Relaxed structures: Zn0.625Cd0.375S0.125Te0.875/Cd0.5625Mg0.4375Se on GaSb(001)

Each layer is strained to the substrate's lattice, and an alloy is one quasirandom cell.

Bulk Zn0.625Cd0.375S0.125Te0.875, strained in its (001) plane (6 Cd, 2 S, 14 Te and 10 Zn atoms), relaxed in r2SCAN+rVV10:
32
Lattice="8.6394 0 0 0 8.6394 0 0 0 12.4504" pbc="T T T"
Cd 4.369 0.047 0.838
Zn 8.599 0.032 0.841
Cd 4.351 4.253 1.142
Zn 8.608 4.261 1.117
Te 2.067 0.122 2.379
S 2.03 4.186 2.361
Te 6.581 0.005 2.502
S 6.607 4.304 2.48
Zn 2.109 2.335 3.809
Zn 6.529 2.336 3.824
Cd 2.127 6.326 3.79
Zn 6.534 6.296 3.796
Te 4.319 2.22 5.289
Te 0.001 2.211 5.376
Te 4.432 6.437 5.386
Te 8.541 6.446 5.465
Zn 4.357 0.036 6.831
Zn 8.605 0.036 6.877
Zn 4.357 4.293 6.912
Zn 8.61 4.296 6.944
Te 2.162 8.637 8.329
Te 2.16 4.325 8.352
Te 6.482 0.103 8.453
Te 6.489 4.226 8.466
Cd 2.093 2.166 10.108
Zn 6.531 2.177 10.098
Cd 2.087 6.474 10.117
Cd 6.53 6.475 10.113
Te 4.42 2.244 11.627
Te 8.525 2.212 11.829
Te 4.308 6.388 11.782
Te 8.629 6.409 11.974

A superlattice of the two layers (22 Cd, 11 Mg, 4 S, 24 Se, 20 Te and 15 Zn atoms), relaxed in r2SCAN:
96
Lattice="8.6394 0 0 0 8.6394 0 0 0 36.4612" pbc="T T T"
Zn 8.605 0.011 0.734
Cd 4.363 8.634 0.703
Cd 4.341 4.297 1.017
Zn 8.613 4.299 1.018
Te 2.075 0.099 2.268
S 2.032 4.216 2.263
S 6.602 4.322 2.37
Te 6.573 8.63 2.382
Zn 2.112 2.335 3.679
Zn 6.524 2.337 3.705
Cd 2.133 6.332 3.728
Zn 6.533 6.299 3.709
Te 4.318 2.221 5.194
Te 0.002 2.207 5.265
Te 4.44 6.432 5.321
Te 8.537 6.444 5.386
Zn 4.361 0.04 6.755
Zn 8.609 0.039 6.795
Zn 4.355 4.284 6.85
Zn 8.611 4.286 6.857
Te 2.155 4.317 8.291
Te 2.163 8.633 8.261
Te 6.489 0.096 8.385
Te 6.496 4.217 8.402
Zn 6.535 2.167 10.038
Cd 2.091 2.157 10.059
Cd 2.085 6.47 10.069
Cd 6.536 6.467 10.065
Te 4.425 2.223 11.584
Te 4.311 6.388 11.744
Te 8.523 2.199 11.793
Te 8.631 6.404 11.947
Cd 4.379 0.04 13.278
Zn 8.603 0.028 13.282
Cd 4.351 4.238 13.549
Zn 8.61 4.245 13.549
Te 2.072 0.127 14.825
S 2.032 4.173 14.797
S 6.608 4.292 14.918
Te 6.587 0.002 14.957
Cd 2.136 6.32 16.228
Zn 6.537 6.283 16.248
Zn 2.11 2.337 16.275
Zn 6.529 2.337 16.295
Te 4.314 2.275 17.761
Te 4.43 6.375 17.83
Te 0.007 2.227 17.854
Te 8.555 6.436 17.91
Cd 4.348 0.024 19.46
Cd 8.617 0.028 19.59
Mg 4.343 4.305 19.651
Cd 8.619 4.314 19.701
Se 6.448 0.018 21.143
Se 2.229 4.379 21.105
Se 2.194 8.605 21.073
Se 6.41 4.308 21.174
Cd 2.178 2.162 22.585
Mg 6.472 2.156 22.581
Mg 2.172 6.497 22.568
Mg 6.467 6.489 22.559
Se 8.588 2.213 24.044
Se 4.322 6.432 23.99
Se 8.637 6.429 23.967
Se 4.383 2.213 24.07
Mg 4.335 4.345 25.511
Mg 8.624 4.344 25.506
Cd 4.339 8.619 25.498
Cd 8.62 8.619 25.495
Se 2.162 4.326 26.9
Se 2.164 0.001 27.003
Se 6.477 4.389 26.955
Se 6.475 8.591 27.064
Cd 2.183 2.193 28.496
Cd 6.454 2.199 28.486
Cd 2.184 6.454 28.504
Mg 6.454 6.461 28.495
Se 8.583 6.49 29.925
Se 8.636 2.156 29.997
Se 4.375 6.43 30.018
Se 4.319 2.206 30.082
Mg 4.325 4.341 31.527
Cd 8.62 4.348 31.478
Cd 8.624 8.616 31.513
Cd 4.331 8.616 31.559
Se 6.447 4.338 32.994
Se 2.179 4.398 32.95
Se 2.133 8.577 33.076
Se 6.502 8.62 33.121
Mg 6.523 2.209 34.423
Cd 2.086 2.215 34.465
Mg 2.099 6.432 34.517
Mg 6.528 6.426 34.498
Se 4.378 2.244 35.804
Se 4.319 6.374 35.811
Se 8.555 2.233 36.012
Se 8.627 6.402 36.027
